Relaxed crystal structures

NbPTe (Immm), relaxed in r2SCAN+rVV10:
{"group": "Immm", "cell": {"a": 3.548, "b": 13.04, "c": 5.157}, "sites": [["Nb", "4g", 0, 0.1093, 0], ["P", "4j", 0.5, 0, 0.2425], ["Te", "4h", 0, 0.2087, 0.5]]}

CdCr2Te3 (I-4m2), relaxed in r2SCAN+rVV10:
{"group": "I-4m2", "cell": {"a": 4.489, "c": 18.705}, "sites": [["Cd", "2a", 0, 0, 0], ["Cr", "4e", 0, 0, 0.3296], ["Te", "2d", 0, 0.5, 0.75], ["Te", "4f", 0, 0.5, 0.0909]]}

Cd4Mn5SbTe8 (I-4m2), relaxed in r2SCAN+rVV10:
{"group": "I-4m2", "cell": {"a": 13.624, "c": 6.287}, "sites": [["Mn", "2a", 0, 0, 0], ["Mn", "8g", 0.3348, 0.3348, 0], ["Cd", "8i", 0.333, 0, -0.0064], ["Sb", "2c", 0, 0.5, 0.25], ["Te", "8i", 0.1599, 0, 0.7428], ["Te", "8h", 0.3274, 0.8274, 0.25]]}

Cd4Mn5Te9 (I-4m2), relaxed in r2SCAN+rVV10:
{"group": "I-4m2", "cell": {"a": 13.525, "c": 6.391}, "sites": [["Mn", "2a", 0, 0, 0], ["Mn", "8g", 0.3346, 0.3346, 0], ["Cd", "8i", 0.3297, 0, 0.0015], ["Te", "2c", 0, 0.5, 0.25], ["Te", "8i", 0.161, 0, 0.7419], ["Te", "8h", 0.3277, 0.8277, 0.25]]}

CuZn10Mn13Te24 (C222), relaxed in r2SCAN+rVV10:
{"group": "C222", "cell": {"a": 12.322, "b": 12.358, "c": 18.541}, "sites": [["Cu", "2a", 0, 0, 0], ["Mn", "2b", 0, 0.5, 0], ["Mn", "4k", 0.25, 0.25, 0.002], ["Mn", "8l", 0.248, 0.0013, 0.1677], ["Mn", "4i", 0, 0, 0.3339], ["Mn", "4j", 0, 0.5, 0.3317], ["Mn", "4h", 0, 0.2504, 0.5], ["Zn", "8l", 0.0014, 0.2468, 0.1664], ["Zn", "4k", 0.25, 0.25, 0.3342], ["Zn", "4k", 0.25, 0.25, 0.6654], ["Zn", "4f", 0.2508, 0, 0.5], ["Te", "8l", 0.1178, 0.1212, 0.0818], ["Te", "8l", 0.6231, 0.1273, 0.0855], ["Te", "8l", 0.3747, 0.1313, 0.2498], ["Te", "8l", 0.875, 0.1299, 0.2511], ["Te", "8l", 0.1296, 0.1245, 0.4172], ["Te", "8l", 0.6286, 0.1239, 0.4164]]}

Cu6Mn13Ga5Te24 (C222), relaxed in r2SCAN+rVV10:
{"group": "C222", "cell": {"a": 12.194, "b": 12.15, "c": 18.656}, "sites": [["Mn", "2a", 0, 0, 0], ["Ga", "2b", 0, 0.5, 0], ["Cu", "4k", 0.25, 0.25, 0.0006], ["Cu", "8l", 0.2507, 0.0014, 0.1588], ["Ga", "8l", 0.0024, 0.251, 0.1572], ["Mn", "4i", 0, 0, 0.3227], ["Mn", "4j", 0, 0.5, 0.3266], ["Mn", "4k", 0.25, 0.25, 0.3254], ["Mn", "4k", 0.25, 0.25, 0.6753], ["Mn", "4h", 0, 0.2489, 0.5], ["Mn", "4f", 0.2487, 0, 0.5], ["Te", "8l", 0.1325, 0.1261, 0.08], ["Te", "8l", 0.6318, 0.1242, 0.079], ["Te", "8l", 0.3731, 0.1222, 0.2387], ["Te", "8l", 0.8722, 0.1244, 0.2359], ["Te", "8l", 0.1243, 0.1239, 0.4116], ["Te", "8l", 0.626, 0.1254, 0.413]]}

Cu6Mn13Al5Te24 (C222), relaxed in r2SCAN+rVV10:
{"group": "C222", "cell": {"a": 12.22, "b": 12.16, "c": 18.648}, "sites": [["Mn", "2a", 0, 0, 0], ["Al", "2b", 0, 0.5, 0], ["Cu", "4k", 0.25, 0.25, 0.001], ["Cu", "8l", 0.2504, 0.0017, 0.1589], ["Al", "8l", 0.0021, 0.2512, 0.1578], ["Mn", "4i", 0, 0, 0.3228], ["Mn", "4j", 0, 0.5, 0.3269], ["Mn", "4k", 0.25, 0.25, 0.3256], ["Mn", "4k", 0.25, 0.25, 0.675], ["Mn", "4h", 0, 0.2488, 0.5], ["Mn", "4f", 0.2487, 0, 0.5], ["Te", "8l", 0.1316, 0.1266, 0.0806], ["Te", "8l", 0.6306, 0.1242, 0.0791], ["Te", "8l", 0.3734, 0.1225, 0.2388], ["Te", "8l", 0.8726, 0.1248, 0.2359], ["Te", "8l", 0.1243, 0.1238, 0.4117], ["Te", "8l", 0.6259, 0.1254, 0.4132]]}

Cu4Mn13Al11Te32 (P-4), relaxed in r2SCAN+rVV10:
{"group": "P-4", "cell": {"a": 8.587, "c": 24.402}, "sites": [["Mn", "1a", 0, 0, 0], ["Al", "1c", 0.5, 0.5, 0], ["Al", "2g", 0, 0.5, -0.0026], ["Al", "4h", 0.2549, 0.2471, 0.1242], ["Al", "2e", 0, 0, 0.237], ["Al", "2f", 0.5, 0.5, 0.2392], ["Cu", "2g", 0, 0.5, 0.236], ["Cu", "2g", 0, 0.5, 0.7641], ["Mn", "4h", 0.2495, 0.2491, 0.3655], ["Mn", "4h", 0.2498, 0.7509, 0.3659], ["Mn", "1b", 0, 0, 0.5], ["Mn", "1d", 0.5, 0.5, 0.5], ["Mn", "2g", 0, 0.5, 0.5001], ["Te", "4h", 0.2553, 0.9883, 0.0656], ["Te", "4h", 0.2485, 0.5101, 0.0637], ["Te", "4h", 0.9891, 0.253, 0.1758], ["Te", "4h", 0.5169, 0.2499, 0.1776], ["Te", "4h", 0.2544, -0.0011, 0.2979], ["Te", "4h", 0.2436, 0.501, 0.2989], ["Te", "4h", 0.0001, 0.2504, 0.4329], ["Te", "4h", 0.4997, 0.2496, 0.4327]]}

Cu4Mn13Al11Te32 (P-4), relaxed in r2SCAN:
{"group": "P-4", "cell": {"a": 8.658, "c": 24.48}, "sites": [["Mn", "1a", 0, 0, 0], ["Al", "1c", 0.5, 0.5, 0], ["Al", "2g", 0, 0.5, -0.0027], ["Al", "4h", 0.255, 0.2472, 0.1245], ["Al", "2e", 0, 0, 0.2374], ["Al", "2f", 0.5, 0.5, 0.2396], ["Cu", "2g", 0, 0.5, 0.2366], ["Cu", "2g", 0, 0.5, 0.7633], ["Mn", "4h", 0.2496, 0.2491, 0.3654], ["Mn", "4h", 0.2498, 0.7507, 0.3663], ["Mn", "1b", 0, 0, 0.5], ["Mn", "1d", 0.5, 0.5, 0.5], ["Mn", "2g", 0, 0.5, 0.5001], ["Te", "4h", 0.2558, 0.9915, 0.0652], ["Te", "4h", 0.2486, 0.5072, 0.0633], ["Te", "4h", 0.9918, 0.2526, 0.1767], ["Te", "4h", 0.5141, 0.2501, 0.1785], ["Te", "4h", 0.2534, -0.0018, 0.2983], ["Te", "4h", 0.2446, 0.5015, 0.2992], ["Te", "4h", 0.0004, 0.2504, 0.433], ["Te", "4h", 0.4994, 0.2495, 0.4328]]}

Cu4Mn13Al11Te32 (P3m1), relaxed in r2SCAN+rVV10:
{"group": "P3m1", "cell": {"a": 8.502, "c": 28.172}, "sites": [["Te", "1a", 0, 0, 0], ["Te", "3d", 0.5016, 0.4984, -0.0035], ["Cu", "1c", "2/3", "1/3", 0.0272], ["Al", "3d", 0.1727, 0.8273, 0.0331], ["Te", "1c", "2/3", "1/3", 0.1185], ["Te", "3d", 0.1712, 0.8288, 0.1267], ["Cu", "1b", "1/3", "2/3", 0.1577], ["Mn", "3d", 0.8282, 0.1718, 0.158], ["Te", "1b", "1/3", "2/3", 0.2504], ["Te", "3d", 0.8377, 0.1623, 0.2555], ["Cu", "1a", 0, 0, 0.2916], ["Al", "3d", 0.5021, 0.4979, 0.2908], ["Te", "1a", 0, 0, 0.3804], ["Te", "3d", 0.4988, 0.5012, 0.3813], ["Mn", "1c", "2/3", "1/3", 0.435], ["Mn", "3d", 0.1604, 0.8396, 0.4334], ["Te", "1b", "1/3", "2/3", 0.4859], ["Te", "3d", 0.8332, 0.1668, 0.487], ["Al", "1b", "1/3", "2/3", 0.5764], ["Mn", "3d", 0.8366, 0.1634, 0.5788], ["Te", "1a", 0, 0, 0.6247], ["Te", "3d", 0.4964, 0.5036, 0.6161], ["Al", "1a", 0, 0, 0.7169], ["Mn", "3d", 0.5056, 0.4944, 0.7108], ["Te", "1c", "2/3", "1/3", 0.7519], ["Te", "3d", 0.1673, 0.8327, 0.7499], ["Cu", "1c", "2/3", "1/3", 0.8436], ["Al", "3d", 0.1595, 0.8405, 0.8462], ["Te", "1b", "1/3", "2/3", 0.8764], ["Te", "3d", 0.8285, 0.1715, 0.8789]]}
